Relaxed crystal structures

Mn3IrH (P63/mmc), relaxed in r2SCAN:
{"group": "P6_3/mmc", "cell": {"a": 5.503, "c": 4.391}, "sites": [["Ir", "2c", "1/3", "2/3", 0.25], ["Mn", "6h", 0.8263, 0.6526, 0.25], ["H", "2a", 0, 0, 0]]}

Mn3IrH (P-4m2), relaxed in r2SCAN:
{"group": "P-4m2", "cell": {"a": 3.791, "c": 4.003}, "sites": [["Mn", "1a", 0, 0, 0], ["Mn", "2g", 0, 0.5, 0.4751], ["Ir", "1b", 0.5, 0.5, 0], ["H", "1d", 0, 0, 0.5]]}

Mn3OsH (P63/mmc), relaxed in r2SCAN:
{"group": "P6_3/mmc", "cell": {"a": 5.476, "c": 4.373}, "sites": [["Os", "2c", "1/3", "2/3", 0.25], ["Mn", "6h", 0.827, 0.654, 0.25], ["H", "2a", 0, 0, 0]]}

Mn3IrN (P63/mmc), relaxed in r2SCAN:
{"group": "P6_3/mmc", "cell": {"a": 5.462, "c": 4.665}, "sites": [["Ir", "2c", "1/3", "2/3", 0.25], ["Mn", "6h", 0.8286, 0.6572, 0.25], ["N", "2a", 0, 0, 0]]}

Mn3RuH (Cmcm), relaxed in r2SCAN:
{"group": "Cmcm", "cell": {"a": 5.779, "b": 9.063, "c": 4.371}, "sites": [["Mn", "4c", 0, 0.1694, 0.25], ["Mn", "8g", 0.247, 0.8956, 0.25], ["Ru", "4c", 0, 0.6376, 0.25], ["H", "4a", 0, 0, 0]]}

Mn3RhH (P63/mmc), relaxed in r2SCAN:
{"group": "P6_3/mmc", "cell": {"a": 5.529, "c": 4.392}, "sites": [["Rh", "2c", "1/3", "2/3", 0.25], ["Mn", "6h", 0.8264, 0.6528, 0.25], ["H", "2a", 0, 0, 0]]}

Mn3IrH (R-3m), relaxed in r2SCAN:
{"group": "R-3m", "cell": {"a": 5.485, "c": 19.902}, "sites": [["Ir", "3a", 0, 0, 0], ["Ir", "6c", 0, 0, 0.223], ["H", "3b", 0, 0, 0.5], ["H", "6c", 0, 0, 0.3944], ["Mn", "9e", 0.5, 0, 0], ["Mn", "18h", 0.1592, 0.8408, 0.1117]]}

Mn3IrH (Pmm2), relaxed in r2SCAN:
{"group": "Pmm2", "cell": {"a": 3.14, "b": 6.347, "c": 2.972}, "sites": [["Mn", "1a", 0, 0, 0], ["Mn", "2h", 0.5, 0.2661, 0.453], ["Ir", "1b", 0, 0.5, 0.9618], ["H", "1c", 0.5, 0, 0.6879]]}
